Relaxed structures: Cmcm FeAl6(111) on I41md NbAs(001)

1 cell of FeAl6(111) on 4 of NbAs(001), with [1-10] along [1-10]; the film is strained by +3.0% and −4.2% in the plane and +1.2% along its normal. The learned potential PET-MAD placed the film on the substrate, for up to three pairs of terminations. DFT then relaxed up to 6 Å on each side of the interface, with the rest of the substrate held and the rest of the film rigid, and the same atoms of each slab alone.

The interface (36 Al, 16 As, 6 Fe and 16 Nb atoms), relaxed in r2SCAN+rVV10:
74
Lattice="3.4535 3.4535 0 -6.9071 6.9071 0 0 0 36" pbc="T T F"
As -1.729 5.173 6.526
As 1.724 5.174 6.526
As -5.183 8.627 6.526
As -1.729 8.627 6.526
Nb 0 3.447 7.45
Nb -3.453 6.901 7.45
Nb 0 6.901 7.45
Nb -3.453 10.354 7.45
As 0.001 1.72 9.449
As -3.453 5.173 9.449
As 0.001 5.173 9.449
As -3.453 8.627 9.449
Nb -1.725 3.448 10.422
Nb 1.728 3.448 10.422
Nb -5.179 6.902 10.422
Nb -1.725 6.902 10.422
As 0.002 3.435 12.379
As -6.901 6.906 12.375
As -3.448 6.903 12.376
As -0.009 6.888 12.371
Nb -1.736 5.149 13.327
Nb -5.17 5.183 13.331
Nb 1.722 5.168 13.333
Nb -5.167 8.628 13.344
As -1.797 3.39 15.312
As 1.761 3.458 15.279
As -5.191 6.938 15.329
As -1.711 6.892 15.266
Nb -3.457 5.189 16.162
Nb -3.392 8.589 16.237
Nb 0.012 1.783 16.319
Nb -0.096 5.097 16.259
Al 2.044 3.239 17.856
Al -1.197 7.478 18.236
Al -1.977 2.359 18.26
Al -3.947 6.867 18.415
Al -2.024 5.026 18.571
Fe -0.013 3.779 18.818
Al 0.467 1.42 19.074
Al -2.875 9.142 19.401
Al -0.297 5.591 20.448
Fe -2.301 6.978 20.421
Al 1.685 3.509 20.589
Al -1.127 2.966 20.67
Al -3.746 4.965 20.843
Al -4.619 7.624 20.96
Al -2.634 8.773 22.204
Al -0.047 1.103 22.373
Al -2.561 3.014 22.734
Al -1.934 5.955 22.669
Fe 2.017 2.551 22.906
Al -0.037 3.903 22.94
Al -4.558 7.176 23.594
Al -4.109 4.645 24.003
Al 1.769 4.488 24.647
Fe -0.318 5.803 24.673
Al 0.807 1.963 24.85
Al -3.286 9.314 24.905
Al -1.699 3.782 25.256
Al -2.59 6.504 25.309
Al -4.062 4.118 26.598
Al -5 6.869 26.672
Al 0.122 4.859 26.928
Al -0.528 1.914 26.988
Fe -2.919 8.239 27.113
Al 2.036 2.801 27.168
Al -2.537 6.029 28.003
Al -2.102 3.543 28.479
Fe 1.709 4.662 28.822
Al -4.773 4.785 29.127
Al -6.683 6.763 29.169
Al -4.177 7.72 29.214
Al 0.336 2.663 29.437
Al -0.439 5.459 29.56

The strained slab of Cmcm FeAl6(111) alone (36 Al and 6 Fe atoms), relaxed in r2SCAN+rVV10:
42
Lattice="3.4535 3.4535 0 -6.9071 6.9071 0 0 0 25.6" pbc="T T F"
Al 2.142 2.908 7.001
Al -2.056 2.211 7.163
Al -1.061 7.503 7.344
Al -2.031 4.98 7.486
Al -3.903 7.008 7.453
Fe -0.008 3.707 7.779
Al 0.369 1.361 8.121
Al -2.683 9.219 8.549
Al -0.338 5.579 9.412
Fe -2.309 7.011 9.491
Al -1.202 2.985 9.625
Al 1.572 3.518 9.665
Al -3.689 4.948 9.868
Al -4.606 7.681 9.99
Al -0.038 1.109 11.347
Al -2.615 8.755 11.272
Al -2.567 2.972 11.74
Al -1.924 5.941 11.693
Fe 2.029 2.551 11.922
Al -0.053 3.872 11.946
Al -4.554 7.154 12.611
Al -4.105 4.623 13.019
Al 1.774 4.466 13.664
Fe -0.314 5.781 13.69
Al 0.812 1.94 13.867
Al -3.281 9.291 13.922
Al -1.695 3.759 14.273
Al -2.585 6.482 14.326
Al -4.058 4.095 15.615
Al -4.995 6.846 15.688
Al 0.127 4.836 15.945
Al -0.524 1.891 16.005
Fe -2.915 8.216 16.13
Al 2.04 2.778 16.185
Al -2.532 6.007 17.02
Al -2.097 3.521 17.495
Fe 1.714 4.639 17.838
Al -1.315 8.216 18.143
Al -6.678 6.74 18.186
Al -4.173 7.697 18.23
Al 0.34 2.641 18.454
Al -0.435 5.437 18.576
